Relaxed structures from a DFT study of these cases:
- Al on In's site with added H near the interface of amorphous HfO2 on amorphous In2O3
- Al on In's site near the interface of amorphous HfO2 on amorphous In2O3

They can include metastable forms and reference structures, such as a clean host or a free molecule. Learned potentials proposed many of the starting structures, and made any amorphous part.

A periodic cell (AlHHf40In51O158, charge +1), relaxed in r2SCAN:
251
Lattice="11 0 0 0 11 0 0 0 26.2338" pbc="T T T"
O 10.902 9.509 0.033
Hf 5.356 5.506 0.173
O 10.986 4.574 0.332
O 9.529 7.223 0.325
Hf 7.744 8.223 0.282
O 5.847 9.505 0.256
O 1.115 0.855 0.544
In 9.831 0.246 0.617
O 7.736 0.891 0.727
O 3.78 6.566 0.661
In 1.698 5.765 0.768
O 2.737 3.721 0.978
O 2.809 9.688 1.152
In 0.77 2.921 1.349
In 5.765 0.378 1.402
In 4.404 8.384 1.526
O 3.81 1.303 1.593
O 8.669 9.456 1.731
O 9.928 1.999 1.845
O 6.592 7.531 1.927
In 7.961 2.887 1.973
O 5.582 4.734 1.984
In 10.639 8.453 1.989
O 1.36 7.33 2.236
In 2.159 0.196 2.461
O 6.121 2.103 2.608
In 4.231 3.144 2.639
O 0.956 4.791 2.805
O 8.325 4.774 2.865
O 0.215 10.283 3.123
O 1.369 2.002 3.255
O 5.669 10.214 3.258
In 6.623 5.923 3.374
In 7.469 9.032 3.434
O 4.21 7.639 3.504
In 10.143 5.453 3.585
O 9.753 7.571 3.764
In 10.308 1.458 3.879
In 2.393 6.565 3.852
O 8.279 2.023 4.033
O 3.488 4.575 4.094
In 6.375 0.963 4.542
O 2.694 10.652 4.536
O 4.375 2.041 4.615
In 1.583 3.669 4.57
O 10.448 3.477 4.793
O 7.019 7.466 4.767
In 4.238 9.149 4.977
O 7.888 10.411 4.972
In 0.814 9.727 5.1
O 6.433 4.879 5.267
O 2.243 8.157 5.394
In 8.306 3.561 5.499
O 1.239 5.675 5.464
O 9.157 5.525 5.578
O 10.682 0.568 5.711
In 4.749 3.76 5.762
In 8.986 7.557 5.845
In 3.258 0.971 6.151
O 6.774 2.302 6.206
O 5.099 10.736 6.243
O 1.876 2.672 6.394
O 10.371 9.013 6.502
In 6.082 6.474 6.728
In 8.933 10.639 6.711
O 4.621 8.034 6.85
In 10.756 4.964 6.853
In 2.625 6.816 7.037
O 4.174 5.333 7.059
O 7.491 8.188 7.259
In 0.336 1.725 7.462
O 4.248 2.472 7.461
O 9.643 3.216 7.464
O 1.919 10.992 7.602
In 6.069 1.547 7.972
O 9.913 6.531 8.05
In 5.737 9.468 8.033
O 1.507 5.137 8.089
O 7.456 10.911 8.301
O 10.169 0.248 8.367
O 7.107 5.561 8.414
In 2.937 3.729 8.5
In 0.427 9.453 8.516
O 1.638 7.798 8.579
O 4.757 0.218 9.081
In 8.143 7.391 9.092
O 1.463 2.285 9.291
In 8.766 3.619 9.406
O 6.806 2.741 9.461
In 0.435 6.268 9.511
In 2.634 0.485 9.611
O 9.651 8.968 9.653
O 6.202 8.392 9.77
In 6.07 4.723 10.019
In 8.833 10.975 10.021
O 4.071 4.42 10.05
O 10.489 4.501 10.115
O 1.355 10.074 10.42
O 9.44 1.907 10.677
O 8.512 6.925 11.024
In 5.265 0.826 11.065
In 0.402 2.893 11.119
O 3.401 1.554 11.285
O 7.729 4.292 11.349
O 3.586 7.383 11.27
Al 5.292 8.032 11.281
O 0.641 7.045 11.425
O 4.525 9.844 11.396
O 5.787 6.216 11.538
In 9.883 8.245 11.755
In 2.061 8.649 11.765
O 1.839 4.386 11.864
In 3.728 5.395 11.927
O 7.017 0.799 11.991
O 8.982 10.151 12.005
H 4.198 9.812 12.322
In 8.251 2.597 12.415
In 7.648 6.029 12.653
O 0.862 1.556 12.802
O 10.207 3.683 12.924
In 0.236 5.478 12.917
O 5.971 8.444 12.992
In 2.871 2.497 13.121
O 4.55 3.722 13.062
O 0.341 9.086 13.213
In 7.247 10.079 13.319
In 10.416 10.93 13.374
O 9.576 6.88 13.458
O 3.222 9.083 13.519
O 9.202 1.509 13.99
O 7.1 3.21 14.118
O 4.03 6.069 14.151
O 1.572 3.851 14.398
O 3.649 1.034 14.518
O 6.842 5.839 14.547
Hf 0.055 2.605 14.631
O 8.858 9.345 14.648
O 0.849 6.402 14.717
Hf 4.535 8.046 14.723
Hf 5.446 4.24 14.792
In 2.244 10.438 14.769
O 6.866 0.277 15.07
Hf 10.486 7.958 15.13
O 0.479 0.507 15.183
Hf 2.481 5.477 15.532
Hf 7.926 2.139 15.651
O 9.584 3.577 15.654
O 6.281 8.37 15.662
O 1.242 8.815 15.694
O 3.635 3.814 15.908
O 3.891 9.738 16.034
Hf 4.9 0.604 16.16
O 5.912 2.553 16.29
O 9.268 6.481 16.275
O 3.406 7.187 16.315
Hf 7.199 6.77 16.416
Hf 8.091 10.003 16.49
O 9.131 0.758 16.589
O 0.83 2.442 16.652
O 5.731 5.333 16.683
O 10.034 9.255 16.91
Hf 9.381 4.682 17.319
Hf 0.096 0.724 17.41
O 1.806 5.051 17.378
Hf 2.296 8.509 17.385
O 6.257 10.68 17.43
O 8.029 3.171 17.531
O 3.631 1.134 17.585
Hf 2.568 3.082 17.637
O 7.755 8.315 17.725
O 1.525 10.367 17.887
Hf 6.242 3.968 18.013
O 0.712 7.457 18.14
O 7.664 5.586 18.249
O 4.402 3.399 18.542
O 10.635 4.433 18.783
O 8.492 10.304 18.804
Hf 9.968 8.573 18.85
O 10.078 1.522 19.027
O 1.505 1.625 18.959
Hf 6.563 9.637 19.103
O 3.197 8.989 19.215
Hf 2.929 0.108 19.383
Hf 1.238 5.797 19.383
O 5.833 7.809 19.443
O 2.133 3.849 19.619
O 3.18 6.217 19.626
O 9.046 7.172 19.907
O 4.977 10.718 19.869
Hf 0.246 2.889 20.125
O 6.121 4.46 20.087
Hf 7.133 6.379 20.26
O 10.522 9.872 20.26
Hf 8.937 0.555 20.409
Hf 4.088 3.627 20.508
O 7.207 1.758 20.572
Hf 4.038 7.623 20.582
O 0.5 7.4 20.664
O 3.664 1.66 20.786
O 7.183 10.191 21.04
O 0.311 4.89 21.179
O 1.954 10.682 21.209
O 9.586 2.446 21.318
O 8.443 5.098 21.299
Hf 5.629 0.734 21.523
O 5.489 6.624 21.622
Hf 7.463 3.442 21.816
Hf 0.857 9.06 21.774
Hf 9.891 6.509 21.859
O 1.097 2.424 21.976
O 3.204 4.682 21.958
O 7.816 7.552 22.006
O 5.383 2.82 22.132
O 2.774 7.975 22.113
O 9.318 0.081 22.35
O 10.014 8.497 22.67
O 4.269 10.866 22.71
Hf 2.489 1.022 22.809
Hf 8.041 9.525 22.884
Hf 1.317 4.413 23.016
O 6.501 4.73 23.229
Hf 10.242 1.726 23.258
O 0.54 6.388 23.284
O 6.784 0.268 23.485
O 8.221 2.707 23.474
Hf 6.618 6.732 23.489
Hf 4.452 4.357 23.571
O 6.186 8.764 23.67
O 0.822 0.526 23.779
O 2.992 2.785 23.799
O 9.051 6.282 23.929
O 1.167 8.967 23.869
O 10.744 3.602 23.969
Hf 2.647 7.27 24.096
O 4.677 6.338 24.2
O 2.539 5.207 24.436
Hf 5.05 10.267 24.534
Hf 10.465 7.854 24.736
O 3.152 0.392 24.845
O 8.591 9.025 24.823
O 3.551 8.882 24.944
O 9.37 1.067 24.989
Hf 7.438 1.729 25.076
In 9.394 4.682 25.266
O 4.953 3.811 25.471
O 5.494 1.099 25.56
O 6.864 6.59 25.616
Hf 1.812 10.065 25.59
O 1.279 7.326 25.656
In 3.519 2.206 25.867
O 7.871 3.527 26.112

A periodic cell (AlHHf40In51O158, charge +1), relaxed in r2SCAN:
251
Lattice="11 0 0 0 11 0 0 0 26.2338" pbc="T T T"
O 10.902 9.512 0.033
Hf 5.474 5.522 0.247
Hf 7.724 8.217 0.223
O 5.866 9.515 0.241
O 9.523 7.19 0.273
O 10.98 4.591 0.415
In 9.845 0.255 0.609
O 1.101 0.845 0.568
O 3.839 6.538 0.589
O 7.746 0.897 0.73
In 1.76 5.744 0.67
O 2.728 3.716 0.99
O 2.825 9.681 1.156
In 5.752 0.381 1.38
In 0.779 2.921 1.397
In 4.397 8.352 1.5
O 3.796 1.298 1.588
O 8.672 9.385 1.698
O 6.534 7.386 1.786
O 9.932 1.998 1.869
In 10.671 8.374 1.94
In 7.96 2.868 2.013
O 5.575 4.68 2.038
O 1.435 7.292 2.159
In 2.154 0.166 2.474
O 6.118 2.066 2.631
In 4.212 3.101 2.673
O 1.022 4.78 2.896
O 8.268 4.701 3.066
O 0.198 10.225 3.099
O 5.615 10.156 3.188
O 1.382 1.966 3.283
In 7.434 9.065 3.332
In 6.521 5.928 3.427
O 4.239 7.503 3.455
In 10.163 5.364 3.64
In 2.362 6.455 3.817
O 9.903 7.472 3.754
In 10.313 1.396 3.886
O 8.277 1.934 4.057
O 3.512 4.497 4.17
In 6.352 0.906 4.532
O 2.67 10.54 4.51
O 4.35 1.952 4.616
O 7.073 7.53 4.642
In 1.585 3.597 4.655
O 10.435 3.421 4.751
In 4.227 9.028 4.917
O 7.866 10.352 4.928
In 0.784 9.585 5.059
O 2.224 8.043 5.333
In 8.314 3.55 5.448
O 6.422 4.928 5.351
O 1.282 5.566 5.572
O 10.711 0.468 5.699
O 9.216 5.486 5.72
In 8.907 7.52 5.712
In 4.803 3.654 5.785
In 3.212 0.841 6.126
O 6.717 2.339 6.179
O 5.078 10.629 6.186
O 1.839 2.545 6.449
O 10.313 8.891 6.477
In 8.97 10.585 6.64
O 4.623 7.859 6.696
In 10.782 4.885 7.02
In 6.043 6.284 6.986
In 2.647 6.693 7.009
O 4.219 5.148 7.222
O 4.236 2.297 7.425
O 9.637 3.064 7.42
O 7.484 7.834 7.362
In 0.332 1.554 7.533
O 1.883 10.858 7.601
In 6.032 1.336 7.846
In 5.674 9.282 7.999
O 1.604 4.985 8.144
O 7.406 10.729 8.067
O 10.238 6.491 8.247
O 10.13 0.065 8.397
In 2.966 3.53 8.493
In 0.38 9.221 8.55
O 7.274 5.212 8.562
O 1.742 7.686 8.576
In 8.455 7.04 9.05
O 4.713 10.996 9.005
In 8.661 3.412 9.325
O 1.501 2.118 9.367
O 5.427 7.871 9.496
In 2.656 0.29 9.597
O 6.656 2.397 9.554
O 9.606 8.803 9.71
In 0.814 6.027 9.755
O 10.384 4.371 9.943
In 8.669 10.766 9.984
In 6.005 4.569 10.108
O 4.061 4.035 10.161
H 3.772 7.379 10.348
O 1.34 9.927 10.435
O 9.314 1.779 10.647
O 6.777 9.926 10.724
In 5.619 0.741 10.827
O 3.085 7.083 10.986
Al 6.212 8.143 11.049
In 0.314 2.869 11.066
O 7.844 7.321 11.061
O 7.731 4.262 11.307
O 3.629 0.947 11.351
O 1.595 4.652 11.499
O 0.368 7.086 11.483
O 5.623 6.09 11.592
In 9.646 8.248 11.828
In 3.621 5.197 11.906
In 1.886 8.566 11.887
O 9.035 10.259 12.081
In 8.252 2.585 12.439
O 6.738 1.128 12.476
O 0.957 1.578 12.733
In 7.513 5.858 12.7
O 5.927 8.575 12.798
O 10.178 3.633 12.852
In 3.057 2.062 12.997
In 0.13 5.47 12.957
O 4.478 3.53 13.067
O 9.342 6.754 13.345
O 0.206 9.014 13.313
In 7.202 10.235 13.289
In 10.477 10.965 13.385
O 3.191 8.908 13.482
O 9.251 1.553 14.033
O 3.787 5.878 13.969
O 7.212 3.545 14.201
O 1.509 3.985 14.214
Hf 4.694 7.73 14.301
O 6.336 6.127 14.415
O 3.71 0.881 14.562
Hf 0.122 2.639 14.603
O 8.75 9.332 14.682
Hf 5.312 4.212 14.801
O 0.655 6.417 14.774
In 2.308 10.305 14.791
O 0.578 0.527 15.137
O 6.914 0.352 15.159
Hf 10.395 8.025 15.183
Hf 2.354 5.511 15.493
O 6.043 8.443 15.536
Hf 7.942 2.211 15.629
O 9.68 3.631 15.663
O 1.169 8.84 15.753
O 3.545 3.836 15.886
O 3.387 7.214 16.092
O 5.883 2.606 16.244
O 9.054 6.509 16.153
Hf 4.903 0.601 16.256
Hf 7.041 6.901 16.388
O 3.704 9.908 16.376
Hf 8.104 10.091 16.531
O 9.195 0.82 16.607
O 0.917 2.485 16.585
O 5.709 5.337 16.644
O 9.926 9.103 16.952
Hf 9.347 4.779 17.27
Hf 2.419 8.548 17.32
Hf 0.136 0.827 17.429
O 1.803 5.099 17.383
O 8.034 3.243 17.482
O 6.308 10.834 17.514
O 7.446 8.42 17.623
O 3.639 1.244 17.663
Hf 2.58 3.138 17.659
Hf 6.251 4.026 18.009
O 1.344 10.32 18.041
O 0.778 7.462 18.111
O 7.614 5.669 18.231
O 4.401 3.53 18.537
O 10.61 4.506 18.743
O 8.557 10.272 18.828
O 1.485 1.689 18.948
O 10.068 1.593 19.028
Hf 10.223 8.662 18.962
Hf 6.582 9.686 19.125
O 3.193 9.016 19.215
Hf 1.251 5.851 19.344
Hf 2.913 0.143 19.381
O 5.82 7.879 19.487
O 2.124 3.902 19.632
O 3.2 6.242 19.628
O 9.062 7.312 19.835
O 4.959 10.746 19.89
Hf 0.223 2.976 20.117
O 6.151 4.506 20.082
Hf 7.157 6.448 20.22
Hf 8.95 0.596 20.421
O 10.553 10.023 20.393
Hf 4.094 3.714 20.512
O 7.213 1.822 20.573
O 0.489 7.553 20.603
Hf 4.036 7.669 20.577
O 3.676 1.735 20.761
O 7.193 10.269 21.049
O 0.298 4.99 21.154
O 2.001 10.752 21.226
O 9.583 2.525 21.323
O 8.454 5.182 21.275
Hf 5.62 0.809 21.501
O 5.503 6.64 21.587
Hf 7.473 3.514 21.808
Hf 9.899 6.6 21.838
Hf 0.894 9.155 21.826
O 1.097 2.518 21.973
O 3.204 4.747 21.98
O 7.832 7.623 21.979
O 5.383 2.892 22.123
O 2.787 8.05 22.113
O 9.281 0.183 22.387
O 10.027 8.575 22.678
O 4.283 10.961 22.728
Hf 2.492 1.103 22.814
Hf 8.046 9.597 22.892
Hf 1.314 4.495 23.003
O 6.509 4.777 23.231
O 0.601 6.492 23.219
Hf 10.242 1.817 23.264
Hf 6.585 6.789 23.421
O 6.799 0.32 23.528
O 8.215 2.773 23.485
Hf 4.463 4.412 23.59
O 0.813 0.591 23.74
O 6.187 8.823 23.651
O 3.018 2.838 23.814
O 9.131 6.327 23.892
O 1.188 9.038 23.889
O 10.75 3.697 23.985
O 4.648 6.412 24.108
Hf 2.667 7.317 24.082
O 2.514 5.25 24.474
Hf 5.057 10.322 24.529
Hf 10.479 7.9 24.715
O 8.602 9.071 24.821
O 3.139 0.437 24.859
O 3.565 8.926 24.947
O 9.394 1.158 25.015
Hf 7.455 1.785 25.085
In 9.403 4.777 25.32
O 4.97 3.883 25.495
O 6.9 6.592 25.514
O 5.497 1.153 25.573
O 1.283 7.357 25.636
Hf 1.83 10.092 25.615
In 3.544 2.251 25.871
O 7.87 3.595 26.166

A periodic cell (AlHHf40In51O158, charge +1), relaxed in r2SCAN:
251
Lattice="11 0 0 0 11 0 0 0 26.2338" pbc="T T T"
O 10.864 9.516 0.001
Hf 7.703 8.127 0.242
O 9.532 7.175 0.285
O 5.794 9.424 0.315
O 10.968 4.592 0.416
Hf 5.704 5.415 0.353
In 1.833 5.666 0.518
O 3.971 6.354 0.491
O 1.034 0.876 0.554
In 9.8 0.24 0.66
O 7.708 0.894 0.754
O 2.708 3.677 0.99
O 2.721 9.743 1.083
In 4.127 8.256 1.261
In 5.721 0.316 1.431
In 0.74 2.922 1.386
O 3.784 1.286 1.612
O 6.659 7.033 1.63
O 8.654 9.378 1.67
O 9.882 2.012 1.902
In 10.762 8.327 1.861
O 1.602 7.281 1.994
In 7.904 2.875 2.072
O 5.636 4.553 2.142
In 2.104 0.196 2.442
O 6.113 1.983 2.681
In 4.216 3.062 2.715
O 1.021 4.812 2.889
O 0.196 10.209 3.029
O 8.26 4.684 3.148
O 1.36 2 3.273
O 4.294 7.524 3.273
O 5.674 10.202 3.301
In 7.534 9.211 3.365
In 6.498 5.951 3.473
In 10.161 5.388 3.611
In 2.408 6.453 3.717
O 10.064 7.512 3.733
In 10.304 1.486 3.925
O 8.269 1.988 4.131
O 3.542 4.532 4.162
O 7.177 7.597 4.52
O 2.688 10.604 4.482
In 6.368 0.956 4.629
In 1.612 3.645 4.629
O 4.38 2.013 4.676
In 4.252 9.076 4.736
O 10.461 3.478 4.805
In 0.792 9.601 4.978
O 7.9 10.408 5.032
O 2.251 8.075 5.173
O 6.424 5.022 5.436
In 8.291 3.64 5.475
O 1.334 5.628 5.535
O 10.745 0.503 5.681
O 9.229 5.565 5.666
In 8.953 7.59 5.673
In 4.825 3.707 5.842
In 3.255 0.875 6.139
O 5.112 10.678 6.169
O 6.739 2.383 6.276
O 1.924 2.598 6.402
O 4.634 7.902 6.481
O 10.379 8.948 6.461
In 9.015 10.615 6.712
In 10.809 5.009 6.931
In 2.683 6.763 6.894
In 6.014 6.375 7.132
O 4.191 5.197 7.239
O 7.543 7.995 7.244
In 0.37 1.701 7.453
O 4.262 2.328 7.512
O 9.726 3.209 7.457
O 1.931 10.934 7.604
In 5.702 9.362 7.785
In 6.089 1.468 8.047
O 1.577 5.021 8.116
O 10.157 6.522 8.245
O 7.455 10.789 8.273
O 10.218 0.219 8.351
In 3.004 3.642 8.521
O 1.762 7.746 8.455
In 0.467 9.333 8.484
O 7.319 5.332 8.598
O 4.776 0.009 9.047
In 8.372 7.232 9.038
O 5.587 7.641 8.993
O 1.488 2.23 9.324
In 8.774 3.681 9.323
O 6.914 2.643 9.5
In 2.635 0.425 9.581
In 0.802 6.148 9.642
O 9.648 8.985 9.6
In 8.864 0.005 9.968
In 6.061 4.521 10.126
O 4.087 4.148 10.181
O 10.416 4.567 10.187
O 1.387 9.975 10.4
Al 4.909 7.611 10.6
O 9.421 1.92 10.666
O 3.225 7.104 10.934
O 7.971 7.454 11.049
In 5.263 0.227 11.105
In 0.369 2.91 11.075
O 4.955 9.217 11.262
O 3.475 1.153 11.383
O 7.724 4.401 11.421
O 0.488 7.143 11.401
O 5.584 6.188 11.494
O 1.668 4.599 11.598
In 9.768 8.299 11.678
In 2.059 8.592 11.808
In 3.615 5.277 11.979
O 9.009 10.246 11.992
O 6.904 0.834 12.089
In 8.213 2.627 12.392
H 5.479 8.949 12.54
In 7.49 6.169 12.609
O 0.919 1.574 12.7
In 0.081 5.475 12.774
O 10.191 3.628 12.913
In 2.968 2.258 13.121
O 4.48 3.66 13.098
In 10.542 0.015 13.22
O 0.242 9.067 13.21
O 9.463 6.877 13.322
O 5.954 8.797 13.452
O 3.134 8.928 13.547
In 7.421 10.29 13.467
O 9.173 1.474 13.947
O 7.089 3.321 14.117
O 3.977 6.033 14.145
O 1.638 3.771 14.243
O 6.737 5.987 14.522
O 3.666 0.922 14.568
Hf 0.082 2.603 14.612
O 0.782 6.343 14.563
Hf 5.399 4.296 14.805
Hf 4.481 8.021 14.844
O 8.806 9.265 14.835
In 2.212 10.346 14.784
Hf 10.454 7.894 14.986
O 0.503 0.514 15.084
O 6.905 0.372 15.199
Hf 2.389 5.433 15.474
Hf 7.917 2.23 15.63
O 9.633 3.626 15.619
O 1.112 8.766 15.71
O 3.6 3.842 15.924
O 6.079 8.315 15.992
O 3.804 9.704 16.086
Hf 4.904 0.606 16.208
O 9.311 6.518 16.213
O 5.889 2.589 16.296
O 3.264 7.129 16.321
Hf 7.214 6.829 16.439
O 9.149 0.927 16.596
O 0.857 2.416 16.606
Hf 8.167 10.146 16.629
O 5.739 5.357 16.67
O 10.158 9.704 17.163
Hf 9.409 4.721 17.278
O 1.669 5.029 17.317
Hf 0.072 0.701 17.445
Hf 2.242 8.517 17.387
O 8.029 3.249 17.488
O 6.219 10.667 17.471
O 3.667 1.185 17.627
Hf 2.534 3.1 17.644
O 7.98 8.366 17.731
O 1.617 10.426 17.839
Hf 6.226 4 18.003
O 0.633 7.475 18.119
O 7.673 5.637 18.223
O 4.373 3.475 18.545
O 10.585 4.433 18.799
Hf 9.97 8.61 18.875
O 8.375 10.436 18.875
O 1.49 1.651 18.967
O 10.073 1.529 19.076
O 3.186 9.027 19.184
Hf 6.519 9.679 19.161
O 5.846 7.82 19.34
Hf 2.922 0.144 19.379
Hf 1.178 5.812 19.358
O 3.115 6.262 19.536
O 2.103 3.886 19.617
O 9.032 7.193 19.938
O 4.951 10.742 19.921
Hf 0.223 2.912 20.142
O 6.136 4.463 20.074
Hf 7.145 6.394 20.213
O 10.482 9.923 20.283
Hf 8.908 0.609 20.467
Hf 4.082 3.668 20.52
Hf 4.008 7.646 20.489
O 7.186 1.806 20.628
O 0.471 7.444 20.606
O 3.657 1.709 20.799
O 7.139 10.237 21.108
O 0.277 4.914 21.175
O 1.927 10.743 21.21
O 8.423 5.129 21.306
O 9.566 2.49 21.37
O 5.47 6.648 21.476
Hf 5.614 0.784 21.567
Hf 0.843 9.095 21.735
Hf 9.89 6.529 21.845
Hf 7.437 3.498 21.861
O 1.079 2.463 21.995
O 3.183 4.721 21.966
O 7.783 7.59 22.02
O 2.773 8.07 22.017
O 5.359 2.864 22.165
O 9.303 0.125 22.414
O 10.004 8.52 22.643
O 4.246 10.915 22.745
Hf 2.47 1.072 22.817
Hf 8.038 9.55 22.908
Hf 1.317 4.445 23.007
O 6.442 4.804 23.202
O 0.684 6.474 23.159
Hf 10.22 1.788 23.31
Hf 6.428 6.829 23.367
O 6.768 0.35 23.553
O 8.206 2.812 23.557
Hf 4.426 4.406 23.619
O 6.141 8.856 23.653
O 0.812 0.597 23.839
O 2.984 2.828 23.808
O 1.153 9.045 23.814
O 9.263 6.268 23.912
O 4.508 6.46 23.897
O 10.764 3.655 24.012
Hf 2.598 7.316 23.986
O 2.488 5.225 24.509
Hf 5.013 10.309 24.559
Hf 10.46 7.873 24.692
O 8.575 9.008 24.812
O 3.14 0.453 24.859
O 3.501 8.908 24.956
O 9.347 1.153 25.054
Hf 7.407 1.777 25.122
In 9.39 4.727 25.323
O 6.881 6.58 25.378
O 5.003 3.86 25.494
Hf 1.737 10.153 25.521
O 5.475 1.103 25.627
O 1.258 7.344 25.591
In 3.553 2.252 25.884
O 7.772 3.667 26.228

A periodic cell (AlHHf40In51O158, charge +1), relaxed in r2SCAN:
251
Lattice="11 0 0 0 11 0 0 0 26.2338" pbc="T T T"
O 10.89 9.512 0.032
Hf 7.711 8.178 0.223
Hf 5.518 5.541 0.301
O 9.516 7.182 0.281
O 5.845 9.505 0.26
O 10.973 4.585 0.422
In 9.839 0.258 0.625
O 1.076 0.851 0.574
In 1.772 5.724 0.638
O 3.841 6.514 0.556
O 7.74 0.889 0.741
O 2.715 3.707 1
O 2.8 9.695 1.143
In 5.736 0.378 1.392
In 0.764 2.92 1.413
In 4.343 8.334 1.468
O 3.783 1.299 1.599
O 6.467 7.255 1.669
O 8.658 9.359 1.693
O 9.912 1.998 1.894
In 10.697 8.361 1.923
In 7.938 2.874 2.032
O 5.557 4.653 2.076
O 1.476 7.285 2.126
In 2.135 0.17 2.475
O 6.102 2.055 2.644
In 4.19 3.098 2.696
O 1.009 4.78 2.904
O 8.24 4.713 3.073
O 0.194 10.216 3.096
O 5.62 10.185 3.222
O 1.369 1.969 3.297
In 7.465 9.171 3.35
In 6.483 5.948 3.44
O 4.24 7.522 3.444
In 10.145 5.357 3.625
In 2.351 6.463 3.815
O 9.993 7.476 3.762
In 10.292 1.42 3.916
O 8.252 1.967 4.084
O 3.492 4.521 4.185
O 7.123 7.572 4.536
O 2.673 10.555 4.52
In 6.332 0.945 4.566
O 4.335 1.992 4.648
In 1.567 3.613 4.667
O 10.419 3.432 4.769
In 4.228 9.046 4.914
O 7.875 10.406 4.973
In 0.785 9.597 5.061
O 2.231 8.052 5.34
O 6.392 4.999 5.395
In 8.282 3.586 5.467
O 1.26 5.591 5.579
O 10.705 0.473 5.711
O 9.203 5.504 5.69
In 8.933 7.538 5.666
In 4.78 3.703 5.816
In 3.195 0.869 6.144
O 6.682 2.39 6.209
O 5.086 10.676 6.19
O 1.823 2.557 6.45
O 10.358 8.891 6.504
O 4.614 7.908 6.72
In 8.985 10.568 6.684
In 10.734 4.924 7.011
In 2.602 6.702 7.013
In 6.022 6.328 7.086
O 4.175 5.191 7.247
O 7.539 7.881 7.222
O 9.613 3.097 7.436
In 0.314 1.587 7.543
O 4.204 2.335 7.473
O 1.88 10.883 7.619
In 6.007 1.378 7.875
In 5.717 9.33 7.955
O 1.536 5.003 8.149
O 7.405 10.777 8.112
O 10.109 6.472 8.305
O 10.125 0.095 8.419
In 2.946 3.595 8.542
O 7.269 5.206 8.59
In 0.389 9.249 8.583
O 1.763 7.667 8.664
O 4.706 10.977 9.022
In 8.294 7.165 9.068
In 8.636 3.458 9.336
O 5.936 7.772 9.314
O 1.478 2.168 9.372
In 2.652 0.36 9.612
O 6.614 2.437 9.588
O 9.573 8.839 9.705
In 0.658 6.003 9.755
O 10.356 4.344 10.03
H 3.053 7.515 10.045
In 8.643 10.796 10.015
O 4.017 4.237 10.174
In 5.997 4.584 10.156
O 1.33 9.992 10.418
O 9.276 1.811 10.653
In 5.589 0.774 10.848
O 6.679 9.918 10.842
O 3.325 7.482 10.987
In 0.316 2.848 11.111
Al 6.119 8.033 11.096
O 7.862 7.37 11.176
O 3.622 1.173 11.314
O 7.7 4.308 11.381
O 1.62 4.754 11.497
O 0.404 7.145 11.471
O 5.648 6.193 11.553
In 9.66 8.273 11.831
In 3.622 5.471 11.9
In 1.869 8.677 11.92
O 9.006 10.279 12.077
O 6.715 1.175 12.49
In 8.254 2.608 12.453
O 1.01 1.636 12.775
In 7.514 5.928 12.758
O 10.199 3.673 12.886
O 5.825 8.542 12.866
In 3.066 2.283 13.005
In 0.169 5.508 12.955
O 4.477 3.789 13.108
In 7.111 10.213 13.19
O 0.2 9.009 13.318
O 9.396 6.782 13.392
O 3.179 9.175 13.444
In 10.262 10.841 13.624
O 3.59 6.303 13.876
O 9.264 1.594 14.042
O 7.254 3.477 14.248
O 1.59 3.989 14.195
O 6.337 6.048 14.479
Hf 4.549 8.055 14.511
O 3.692 1.053 14.579
Hf 0.158 2.655 14.569
O 8.836 9.391 14.628
O 0.645 6.364 14.843
In 2.266 10.473 14.769
Hf 5.428 4.175 14.855
O 6.914 0.317 15.122
O 0.521 0.553 15.173
Hf 10.422 7.978 15.179
Hf 2.415 5.53 15.462
O 6.282 8.485 15.516
Hf 7.985 2.148 15.67
O 9.709 3.582 15.698
O 1.208 8.857 15.697
O 3.6 3.885 15.884
O 3.868 9.751 16.036
Hf 4.938 0.602 16.191
O 9.037 6.464 16.16
O 3.46 7.18 16.234
O 5.921 2.553 16.279
Hf 7.047 6.846 16.413
Hf 8.047 9.987 16.489
O 9.186 0.724 16.603
O 0.97 2.487 16.568
O 5.741 5.271 16.71
O 9.906 9.025 16.929
Hf 9.359 4.744 17.28
Hf 2.393 8.557 17.296
Hf 0.147 0.853 17.42
O 1.826 5.093 17.367
O 8.066 3.192 17.52
O 6.291 10.777 17.49
O 3.637 1.139 17.6
Hf 2.608 3.157 17.64
O 7.474 8.358 17.684
O 1.409 10.366 17.94
Hf 6.288 3.961 18.066
O 0.808 7.481 18.085
O 7.642 5.616 18.276
O 4.433 3.412 18.557
O 10.638 4.498 18.74
O 8.56 10.253 18.828
O 1.51 1.7 18.943
Hf 10.181 8.637 18.948
O 10.079 1.598 19.024
Hf 6.589 9.681 19.13
O 3.216 9.048 19.156
Hf 1.269 5.846 19.325
Hf 2.934 0.157 19.382
O 5.82 7.883 19.488
O 2.15 3.91 19.621
O 3.204 6.257 19.617
O 9.061 7.288 19.858
O 4.971 10.75 19.906
Hf 0.242 2.973 20.122
O 6.136 4.494 20.108
Hf 7.152 6.439 20.223
O 10.571 10.013 20.348
Hf 8.962 0.591 20.415
Hf 4.102 3.691 20.527
O 7.222 1.822 20.572
O 0.486 7.539 20.57
Hf 4.034 7.69 20.555
O 3.673 1.722 20.784
O 0.309 4.973 21.147
O 7.206 10.27 21.054
O 1.995 10.746 21.224
O 9.599 2.51 21.328
O 8.455 5.169 21.277
Hf 5.64 0.799 21.527
O 5.48 6.645 21.56
Hf 7.472 3.51 21.823
Hf 9.911 6.578 21.833
Hf 0.891 9.14 21.804
O 1.11 2.508 21.973
O 3.21 4.734 21.985
O 7.82 7.611 21.988
O 5.391 2.87 22.142
O 2.783 8.073 22.088
O 9.302 0.165 22.379
O 10.024 8.56 22.657
O 4.282 10.954 22.736
Hf 2.501 1.098 22.816
Hf 8.05 9.587 22.892
Hf 1.327 4.486 23.001
O 6.493 4.789 23.213
O 0.654 6.502 23.174
Hf 10.247 1.809 23.271
Hf 6.526 6.808 23.398
O 6.801 0.327 23.525
O 8.225 2.781 23.5
Hf 4.46 4.414 23.613
O 6.172 8.84 23.642
O 0.825 0.599 23.769
O 3.022 2.837 23.819
O 9.21 6.306 23.892
O 1.169 9.044 23.876
O 10.765 3.686 23.986
O 4.604 6.436 24.051
Hf 2.643 7.317 24.061
O 2.505 5.243 24.489
Hf 5.045 10.322 24.542
Hf 10.472 7.894 24.707
O 8.588 9.043 24.814
O 3.146 0.45 24.87
O 3.541 8.932 24.94
O 9.389 1.142 25.017
Hf 7.455 1.781 25.097
In 9.407 4.759 25.317
O 4.979 3.907 25.516
O 6.91 6.573 25.45
O 5.498 1.154 25.582
O 1.262 7.344 25.622
Hf 1.808 10.114 25.592
In 3.555 2.266 25.881
O 7.868 3.592 26.178
